Relaxed point defects in TiSn7O16 (Immm)

Each is one defect in a periodic cell, named by the atoms that it adds and removes. Nearby atoms may have rearranged, and its site needn't be the most stable one. Unless it was free, the lattice is the bulk crystal's, which may come from another functional.

One interstitial Si atom (O64SiSn28Ti4, charge +2), loosely relaxed in r2SCAN:
97
Lattice="-6.7004 6.7078 0 6.7004 6.7078 0 0 0 -12.6915" pbc="T T T"
O 4.671 6.627 -12.67
O -4.698 6.65 -12.638
O -0.019 1.441 -11.515
Sn -0.064 3.489 -11.21
O 0.068 5.473 -11.175
Sn 3.257 6.678 -11.171
O -0.054 7.978 -11.188
Sn 0.073 9.964 -11.197
O -3.342 4.603 -11.087
O 3.212 4.618 -11.075
Sn -3.241 6.651 -11.145
O -3.256 8.735 -11.067
O 3.393 8.715 -11.094
O -0.121 12.054 -11.082
Sn 0.469 0.923 -9.561
Sn 0.025 6.737 -9.569
Si -0.785 12.22 -9.551
O 1.223 2.999 -9.537
O -1.269 3.326 -9.523
Sn 3.3 3.323 -9.478
O 4.53 6.397 -9.517
O -1.967 6.628 -9.52
O -4.461 6.702 -9.516
O 2.034 6.79 -9.523
O 1.273 9.987 -9.517
Sn 3.354 10.016 -9.482
O -1.283 10.502 -9.528
O 0.092 5.444 -7.963
O -0.105 12.034 -8.009
O -3.338 4.589 -7.866
O 3.228 4.604 -7.881
Sn -3.25 6.668 -7.903
Sn 3.264 6.689 -7.883
O -0.079 7.991 -7.94
O 3.385 8.743 -7.86
O -3.276 8.763 -7.883
Sn -0.067 3.472 -7.824
Sn 0.071 9.971 -7.837
O -0.033 1.476 -7.659
O 4.637 6.621 -6.368
O -4.673 6.657 -6.396
O -1.35 10.06 -6.351
Ti -3.335 3.362 -6.302
O 1.355 3.419 -6.317
Ti 3.334 3.356 -6.308
O -1.381 3.477 -6.279
O -2.03 6.651 -6.309
Sn -0.014 6.69 -6.307
O 2.005 6.728 -6.309
Sn 6.678 6.693 -6.327
O 1.366 10.039 -6.306
O -3.375 8.758 -4.857
Sn 0.006 3.338 -4.751
O -3.402 4.615 -4.82
O 3.356 4.609 -4.828
Sn -3.39 6.686 -4.767
Sn 3.35 6.688 -4.758
O -0.033 8.014 -4.752
O 3.383 8.76 -4.846
Sn -0.021 10.052 -4.76
O 0.002 12.093 -4.764
O -0.027 1.293 -4.739
O 0.014 5.391 -4.729
O 1.309 3.324 -3.173
O -1.307 3.358 -3.172
O -4.677 6.713 -3.18
O -2.072 6.697 -3.177
Sn -0.023 6.713 -3.158
O 2.033 6.713 -3.175
O 4.645 6.672 -3.184
Sn 6.683 6.691 -3.155
Sn -3.357 10.02 -3.196
O -1.323 10.043 -3.178
O 1.291 10.021 -3.178
Sn 3.343 10.027 -3.198
Sn 0.007 3.329 -1.6
O -3.398 4.635 -1.615
O 3.356 4.628 -1.603
Sn -3.39 6.673 -1.577
Sn 3.356 6.671 -1.589
O -3.369 8.72 -1.582
O 3.385 8.72 -1.599
Sn -0.019 10.085 -1.6
O -0.024 1.259 -1.534
O 0.012 5.429 -1.533
O -0.025 7.999 -1.516
O 0 12.131 -1.544
O -1.337 3.472 -0.071
Ti -0.008 6.701 -0.104
Ti -0.018 0.021 -0.04
O 1.314 3.416 -0.031
O -1.983 6.657 -0.043
O 1.969 6.722 -0.046
Sn -3.354 10.033 -0.004
O 1.334 10.048 -0.048
Sn 3.357 10.033 -0.022
O -1.311 10.062 -0.002

One interstitial Si atom (O64SiSn28Ti4, charge +4), loosely relaxed in r2SCAN:
97
Lattice="-6.7004 6.7078 0 6.7004 6.7078 0 0 0 -12.6915" pbc="T T T"
O 0.351 1.324 -11.431
O -3.716 8.685 -11.406
O -0.002 5.453 -11.175
O 0.089 7.964 -11.199
Sn -0.094 3.447 -11.068
O -3.267 4.615 -11.089
Sn -3.211 6.617 -11.088
Sn 3.327 6.745 -11.078
O 3.308 8.759 -11.106
Sn 0.054 10.003 -11.088
O -0.045 12.128 -11.143
O 3.398 4.674 -11.039
O 1.283 3.356 -9.555
O -4.591 6.687 -9.564
O 4.724 6.808 -9.569
O -1.347 9.945 -9.584
O -1.316 3.245 -9.503
Sn 3.31 3.354 -9.45
Sn -6.625 6.716 -9.523
Sn 0.051 6.723 -9.515
O 2.086 6.678 -9.492
O -1.993 6.824 -9.517
Sn 3.335 10.033 -9.454
O 1.295 10.094 -9.508
O 0.092 1.298 -7.951
O -0.017 5.389 -7.962
O -0.02 12.096 -7.971
Sn 0.003 3.343 -7.896
O -3.304 4.641 -7.876
O 3.4 4.643 -7.868
Sn -3.314 6.711 -7.909
Sn 3.412 6.72 -7.909
O 0.06 8.016 -7.935
O -3.385 8.78 -7.872
Sn -0.03 10.051 -7.911
O 3.333 8.779 -7.841
O -1.343 3.32 -6.348
O 1.37 3.391 -6.348
Ti 3.345 3.386 -6.349
Sn -6.658 6.679 -6.349
O -4.634 6.664 -6.348
O -2 6.742 -6.348
Sn 0.045 6.691 -6.348
O 2.082 6.657 -6.348
O 4.72 6.728 -6.348
O -1.366 10.045 -6.348
O 1.343 10.111 -6.348
Ti 3.327 10.082 -6.348
O 3.333 8.779 -4.856
Sn 0.003 3.343 -4.801
O -3.303 4.641 -4.82
O 3.401 4.642 -4.829
Sn -3.314 6.712 -4.788
Sn 3.412 6.719 -4.788
O 0.059 8.015 -4.76
O -3.385 8.78 -4.825
Sn -0.03 10.05 -4.785
O 0.092 1.297 -4.745
O -0.017 5.388 -4.733
O -0.021 12.095 -4.728
O -1.316 3.244 -3.193
Sn 3.31 3.353 -3.246
Sn -6.625 6.714 -3.175
Sn 0.051 6.722 -3.18
O 2.086 6.678 -3.206
O -1.994 6.822 -3.179
Sn 3.335 10.033 -3.243
O 1.295 10.093 -3.189
O 1.283 3.356 -3.142
O -4.591 6.687 -3.133
O 4.724 6.808 -3.128
O -1.346 9.946 -3.112
O 3.398 4.674 -1.658
Sn -0.093 3.446 -1.627
O -3.269 4.616 -1.607
Sn -3.213 6.618 -1.607
Sn 3.326 6.745 -1.619
O 3.308 8.76 -1.591
Sn 0.054 10.002 -1.608
O -0.045 12.127 -1.555
O -0.001 5.452 -1.52
O 0.088 7.964 -1.497
O 0.352 1.324 -1.263
O -3.714 8.687 -1.291
O -1.3 3.31 -0.002
O 1.332 3.329 -0.001
Sn 3.524 3.594 -0.002
O 2.048 6.617 -0.003
O -4.663 6.665 -0.002
O -1.956 6.719 -0.002
Ti 0.067 6.727 -0.002
O 4.677 6.675 -0.003
Si -5.059 8.332 0.001
Sn 3.347 10.041 -0.002
O -1.232 10.054 -0.003
O 1.318 10.163 -0.002
Ti -0.211 13.112 -0.004

One interstitial Si atom (O64SiSn28Ti4), loosely relaxed in r2SCAN:
97
Lattice="-6.7004 6.7078 0 6.7004 6.7078 0 0 0 -12.6915" pbc="T T T"
O -1.282 10.202 -12.69
O -0.008 5.522 -11.19
O 0 8.007 -11.163
O -3.226 4.616 -11.124
O 3.226 4.615 -11.124
Sn -3.339 6.669 -11.118
Sn 3.341 6.67 -11.118
O -3.357 8.727 -11.088
O 3.353 8.728 -11.086
Sn 0.003 10.009 -11.06
O -0.004 1.515 -10.966
Sn 0.006 3.582 -10.936
O -0.001 12.052 -10.943
Sn 0 0.057 -9.489
O -4.652 6.703 -9.524
O -2.039 6.715 -9.513
O 2.038 6.711 -9.512
O 4.651 6.701 -9.524
Sn -0.001 6.77 -9.507
O -1.312 10.029 -9.496
O 1.317 10.032 -9.497
Sn -3.339 10.052 -9.465
Sn 3.344 10.055 -9.465
O -1.324 3.463 -9.433
O 1.33 3.462 -9.431
O 0.002 1.359 -7.922
Sn 0 3.404 -7.863
O -3.377 4.652 -7.851
O 3.386 4.65 -7.851
O 0 5.45 -7.933
Sn -3.352 6.722 -7.917
Sn 3.35 6.721 -7.917
O 0.002 8.061 -7.928
Sn 0.001 10.106 -7.903
O 0 12.142 -7.926
O -3.359 8.785 -7.846
O 3.365 8.785 -7.847
Sn 0.001 0.033 -6.346
Ti -3.369 3.384 -6.347
O -1.364 3.404 -6.347
O 1.365 3.406 -6.349
Ti 3.369 3.385 -6.348
O -4.668 6.728 -6.346
O -2.036 6.724 -6.348
O 2.037 6.721 -6.346
O 4.669 6.73 -6.349
Sn 0.001 6.752 -6.347
O -1.347 10.082 -6.346
O 1.348 10.084 -6.349
O 0.001 1.36 -4.773
Sn 0.001 3.404 -4.832
O -3.384 4.651 -4.843
O 3.38 4.652 -4.845
O 0 5.45 -4.761
Sn -3.349 6.722 -4.778
Sn 3.353 6.722 -4.777
O 0.002 8.061 -4.766
O -3.366 8.785 -4.849
O 3.359 8.785 -4.848
Sn 0 10.106 -4.792
O -0.001 12.142 -4.767
O -1.328 3.463 -3.264
O 1.325 3.465 -3.263
Sn 0.001 0.059 -3.207
O -4.65 6.701 -3.169
O -2.036 6.714 -3.183
O 2.041 6.712 -3.181
O 4.653 6.704 -3.17
Sn 0.003 6.771 -3.187
O -1.316 10.031 -3.198
O 1.313 10.033 -3.199
Sn -3.343 10.055 -3.23
Sn 3.34 10.054 -3.23
Sn -0.004 3.585 -1.759
O -0.002 12.054 -1.751
O -0.001 1.516 -1.729
O -3.223 4.615 -1.571
O 3.23 4.617 -1.571
Sn -3.338 6.67 -1.576
Sn 3.341 6.67 -1.575
O -3.355 8.728 -1.609
O 3.354 8.728 -1.608
Sn -0.002 10.008 -1.635
O 0.008 5.524 -1.504
O 0.004 8.007 -1.531
Si -0.006 1.554 -0.002
O -1.186 2.968 0
O 1.182 2.969 -0.005
O -4.726 6.577 -0.001
O 4.732 6.585 -0.003
O -1.999 6.754 -0.002
Ti 0.001 6.813 -0.001
O 2.001 6.752 0
Sn -3.331 9.996 -0.002
Sn 3.331 9.996 -0.001
O 1.283 10.205 -0.005
Ti 0.005 12.673 0

One interstitial Si atom (O64SiSn28Ti4, charge +3, atomic moments summing to 0.8 μB), loosely relaxed in r2SCAN:
97
Lattice="-6.7004 6.7078 0 6.7004 6.7078 0 0 0 -12.6915" pbc="T T T"
O 2.037 6.645 -12.669
O 4.683 6.736 -12.683
Sn 3.295 9.944 -12.689
O -1.341 10.008 -12.675
O 1.261 10.054 -12.675
O -1.339 3.31 -12.647
O 1.281 3.421 -12.642
O -4.731 6.801 -12.579
O 0.016 7.945 -11.16
O -0.084 12.16 -11.168
O 0.345 1.301 -11.123
Sn -0.039 3.428 -11.08
O -3.403 4.483 -11.062
O 3.393 4.633 -11.078
O -0.322 5.484 -11.111
Sn -2.354 6.146 -11.14
Sn 3.359 6.663 -11.089
Si -4.723 7.582 -11.139
O 3.302 8.671 -11.073
O -3.595 8.755 -11.094
Sn -0.029 10.041 -11.091
O -4.705 6.786 -9.684
O -1.329 3.284 -9.509
O 1.283 3.421 -9.517
O 2.093 6.621 -9.495
O 4.625 6.725 -9.488
O -1.336 10.014 -9.506
O 1.256 10.037 -9.501
Sn 3.334 3.414 -9.409
Sn 0.122 6.778 -9.436
Sn 3.301 9.942 -9.422
Sn -0.1 13.302 -9.447
O -1.927 6.824 -9.317
O 0.015 1.272 -7.944
Sn -0.019 3.339 -7.887
O -3.393 4.647 -7.904
O 0.028 5.392 -7.918
Sn -3.363 6.713 -7.889
O 0.102 8.024 -7.857
O -3.422 8.774 -7.868
Sn -0.019 10.034 -7.867
O 0.007 12.067 -7.885
O 3.367 4.643 -7.802
Sn 3.34 6.693 -7.848
O 3.314 8.749 -7.796
O 1.332 3.338 -6.324
Ti 3.322 3.341 -6.29
O -1.377 3.352 -6.34
O -4.671 6.698 -6.335
O -2.047 6.718 -6.328
Sn -0.012 6.68 -6.306
O 2.029 6.68 -6.298
O 4.672 6.714 -6.313
O -1.374 10.028 -6.321
O 1.343 10.089 -6.307
Ti 3.322 10.078 -6.292
Sn 0 13.411 -6.306
Sn -0.034 3.345 -4.76
O -3.352 4.649 -4.812
O 3.347 4.625 -4.82
Sn -3.348 6.712 -4.756
Sn 3.35 6.717 -4.752
O -3.379 8.772 -4.811
O 3.338 8.802 -4.81
Sn -0.023 10.051 -4.753
O -0.005 1.316 -4.74
O -0.036 5.373 -4.737
O -0.004 8 -4.722
O -0.018 12.108 -4.717
Sn -0.007 0.035 -3.162
Sn 3.315 3.347 -3.199
Sn -3.375 3.392 -3.181
O -2.059 6.715 -3.151
Sn -0.017 6.662 -3.168
O 2.032 6.677 -3.179
O 4.657 6.716 -3.156
O 1.272 3.344 -3.149
O -1.331 3.359 -3.132
O -4.671 6.696 -3.146
O -1.332 10.03 -3.141
O 1.285 10.1 -3.149
Sn -0.023 3.349 -1.558
O 3.37 4.679 -1.604
Sn -3.379 6.725 -1.574
Sn 3.325 6.704 -1.61
O 0.136 8 -1.56
O 3.313 8.733 -1.607
O -3.437 8.77 -1.562
Sn -0.024 10.047 -1.581
O -0.013 1.257 -1.47
O -3.391 4.67 -1.507
O 0.061 5.428 -1.492
O -0.018 12.12 -1.508
O -1.845 6.829 -0.249
Ti 6.543 6.58 -0.104
Ti 0.144 6.824 -0.132
Sn 3.333 3.416 -0.027
